Relaxed structures: In0.9375Ga0.0625As/InP on In0.625Al0.375As(001)

Each layer is strained to the substrate's lattice, and an alloy is one quasirandom cell.

A superlattice of the two layers (As24GaIn47P24), relaxed in r2SCAN:
96
Lattice="8.3835 0 0 0 8.3835 0 0 0 36.1241" pbc="T T T"
In 0.003 0.003 0.771
In 4.188 0.003 0.771
In 0.003 4.189 0.771
In 4.188 4.189 0.771
As 2.096 0.013 2.341
As 6.288 0.005 2.324
As 2.096 4.179 2.341
As 6.288 4.186 2.324
In 2.096 2.096 3.927
In 6.288 2.096 3.89
In 2.096 6.288 3.88
In 6.288 6.288 3.872
As 4.196 6.288 5.433
As 8.379 6.288 5.433
As 4.213 2.096 5.479
As 8.362 2.096 5.479
In 4.218 4.213 7.018
In 8.357 4.213 7.018
In 4.218 8.362 7.018
In 8.357 8.362 7.018
As 2.096 0 8.534
As 2.096 4.192 8.534
As 6.288 4.292 8.632
As 6.288 8.284 8.632
In 2.096 2.096 10.084
In 6.288 2.096 10.085
In 2.096 6.288 10.084
Ga 6.288 6.288 10.088
As 4.29 6.288 11.54
As 8.285 6.288 11.54
As 0 2.096 11.636
As 4.192 2.096 11.636
In 4.213 4.217 13.152
In 8.363 4.217 13.152
In 4.213 8.358 13.152
In 8.363 8.358 13.152
As 2.096 4.214 14.693
As 6.288 4.197 14.738
As 2.096 8.361 14.693
As 6.288 8.378 14.738
In 2.096 2.096 16.243
In 6.288 2.096 16.287
In 2.096 6.288 16.282
In 6.288 6.288 16.299
As 0.013 2.096 17.829
As 4.179 2.096 17.829
As 0.005 6.288 17.847
As 4.187 6.288 17.847
In 0.004 0.004 19.399
In 4.187 0.004 19.399
In 0.004 4.188 19.399
In 4.187 4.188 19.399
P 2.096 0.002 20.863
P 6.288 0.003 20.855
P 2.096 4.19 20.863
P 6.288 4.189 20.855
In 2.096 2.096 22.323
In 6.288 2.096 22.318
In 2.096 6.288 22.32
In 6.288 6.288 22.313
P 4.193 2.096 23.777
P 8.382 2.096 23.777
P 4.193 6.288 23.774
P 8.382 6.288 23.774
In -0.001 0 25.233
In 4.192 0 25.233
In -0.001 4.192 25.233
In 4.192 4.192 25.233
P 2.096 0 26.689
P 6.288 0 26.69
P 2.096 4.192 26.689
P 6.288 4.192 26.69
In 2.096 2.096 28.146
In 6.288 2.096 28.147
In 2.096 6.288 28.146
In 6.288 6.288 28.147
P 0 2.096 29.604
P 4.192 2.096 29.604
P 0 6.288 29.603
P 4.192 6.288 29.603
In 0 0 31.06
In 4.192 0 31.06
In 0 4.192 31.06
In 4.192 4.192 31.06
P 2.096 0 32.517
P 6.288 0 32.519
P 2.096 4.192 32.517
P 6.288 4.192 32.519
In 2.096 2.096 33.973
In 6.288 2.096 33.976
In 2.096 6.288 33.972
In 6.288 6.288 33.977
P 0.002 2.096 35.432
P 4.19 2.096 35.432
P 0.003 6.288 35.437
P 4.189 6.288 35.437
